Relaxed structures from a DFT study of these cases:
- rutile TiO2 with 1 Nd for Ti and 1 interstitial H in 8 formula units; lowest arrangement found, stress-free
- anatase TiO2 with 1 Nd for Ti and 1 interstitial H in 8 formula units; lowest arrangement found, stress-free

They can include metastable forms, forms that only their symmetry keeps from distorting, and reference structures, such as a clean host or a free molecule. Many lattices were held, and may come from another functional. Learned potentials proposed many of the starting structures, and made any amorphous part.

A crystal, started in the rutile structure (1 H, 1 Nd, 16 O and 7 Ti atoms), loosely relaxed in PBEsol with the lattice free:
25
Lattice="4.9622 4.8239 0.0337 4.638 -4.496 -0.0166 -4.8108 -0.1969 -6.1059" pbc="T T T"
O 1.653 1.276 -6.079
H 2.153 0.429 -5.959
Ti 0.001 4.417 -6.006
O 0.919 -1.037 -5.063
Ti 2.214 -2.459 -4.791
O -0.886 0.915 -4.792
O 3.913 1.07 -4.552
Ti 2.558 2.582 -4.501
O 1.001 3.742 -4.475
O 1.439 -2.993 -3.124
Nd 0.344 -0.211 -3.073
Ti 4.506 0.047 -3.058
O 1.689 1.596 -3.067
O 3.337 3.379 -3.074
O 3.122 -1.171 -3.003
Ti 2.359 -2.381 -1.595
O 5.63 -0.723 -1.647
O 3.943 1.123 -1.61
Ti 2.374 2.468 -1.601
O 3.759 -3.584 -1.357
O 0.948 -1.127 -1.093
Ti 4.548 0.06 -0.099
O 1.652 1.435 -0.132
O 3.25 -1.27 -0.009
O 8.028 -1.064 -0.02

A crystal, started in the rutile structure (1 H, 1 Nd, 16 O and 7 Ti atoms), relaxed in PBEsol with the lattice free:
25
Lattice="5.1686 5.0525 0.0599 4.594 -4.4716 -0.0034 -4.9174 -0.3315 -6.0833" pbc="T T T"
Ti -0.021 -4.509 -5.996
H 2.234 0.506 -5.919
O 1.753 1.373 -5.913
O 0.722 -1.167 -4.984
O -1.007 0.834 -4.791
Ti 2.333 -2.22 -4.686
O 4.08 1.243 -4.457
Ti 2.559 2.553 -4.387
O 1.203 3.929 -4.413
O 2.764 -1.311 -3.086
Nd 0.281 -0.107 -3.056
Ti 5.14 0.589 -2.959
O 1.733 1.676 -3.025
O 3.484 3.458 -2.977
O 1.278 -3.244 -2.948
O 5.668 -0.625 -1.574
O 3.971 1.18 -1.564
Ti 2.299 -2.273 -1.509
Ti 2.635 2.644 -1.542
O 3.729 -3.5 -1.289
O 0.858 -1.088 -1.073
Ti 4.474 -0.005 -0.092
O 1.656 1.462 -0.089
O 3.179 -1.254 -0.04
O 7.964 -0.982 -0.018

A crystal, started in the rutile structure (1 H, 1 Nd, 16 O and 7 Ti atoms), relaxed in r2SCAN+rVV10 with the lattice free:
25
Lattice="5.0465 4.9483 0.041 4.5997 -4.4962 -0.0048 -4.8461 -0.2557 -6.1082" pbc="T T T"
Ti 0.008 -4.516 -6.026
H 2.186 0.497 -5.967
O 1.667 1.324 -5.986
O 0.788 -1.135 -5.011
O -0.983 0.862 -4.807
Ti 2.387 -2.209 -4.699
O 3.99 1.173 -4.503
O 1.117 3.872 -4.455
Ti 2.497 2.518 -4.416
O 2.862 -1.32 -3.089
Nd 0.27 -0.148 -3.061
O 1.284 -3.199 -2.999
Ti 5.028 0.507 -3.001
O 1.676 1.644 -3.048
O 3.389 3.402 -3.007
O 5.627 -0.677 -1.598
O 3.912 1.13 -1.581
Ti 2.333 -2.28 -1.518
Ti 2.547 2.585 -1.536
O 3.71 -3.543 -1.299
O 0.877 -1.103 -1.082
Ti 4.487 -0.011 -0.092
O 1.605 1.431 -0.096
O 3.188 -1.28 -0.03
O 7.947 -1.059 -0.03

A crystal, started in the rutile structure (1 H, 1 Nd, 16 O and 7 Ti atoms), relaxed in LDA with the lattice free:
25
Lattice="4.937 4.8067 0.0312 4.5834 -4.4538 -0.0073 -4.7754 -0.2012 -6.0428" pbc="T T T"
Ti 0.019 -4.463 -5.962
O 1.638 1.225 -5.968
H 2.193 0.394 -5.947
O 0.808 -1.126 -4.976
O -0.929 0.895 -4.736
Ti 2.405 -2.17 -4.636
O 3.91 1.118 -4.471
Ti 2.44 2.46 -4.387
O 1.032 3.765 -4.408
O 1.294 -3.119 -2.998
O 2.86 -1.261 -3.047
Nd 0.291 -0.211 -3.021
Ti 4.922 0.443 -2.986
O 1.629 1.585 -3.009
O 3.291 3.335 -2.996
O 5.552 -0.716 -1.596
O 3.862 1.109 -1.567
Ti 2.346 -2.261 -1.497
Ti 2.453 2.503 -1.514
O 3.715 -3.51 -1.307
O 0.875 -1.124 -1.047
Ti 4.471 0.003 -0.088
O 1.587 1.382 -0.087
O 3.157 -1.271 -0.019
O 7.866 -1.044 -0.035
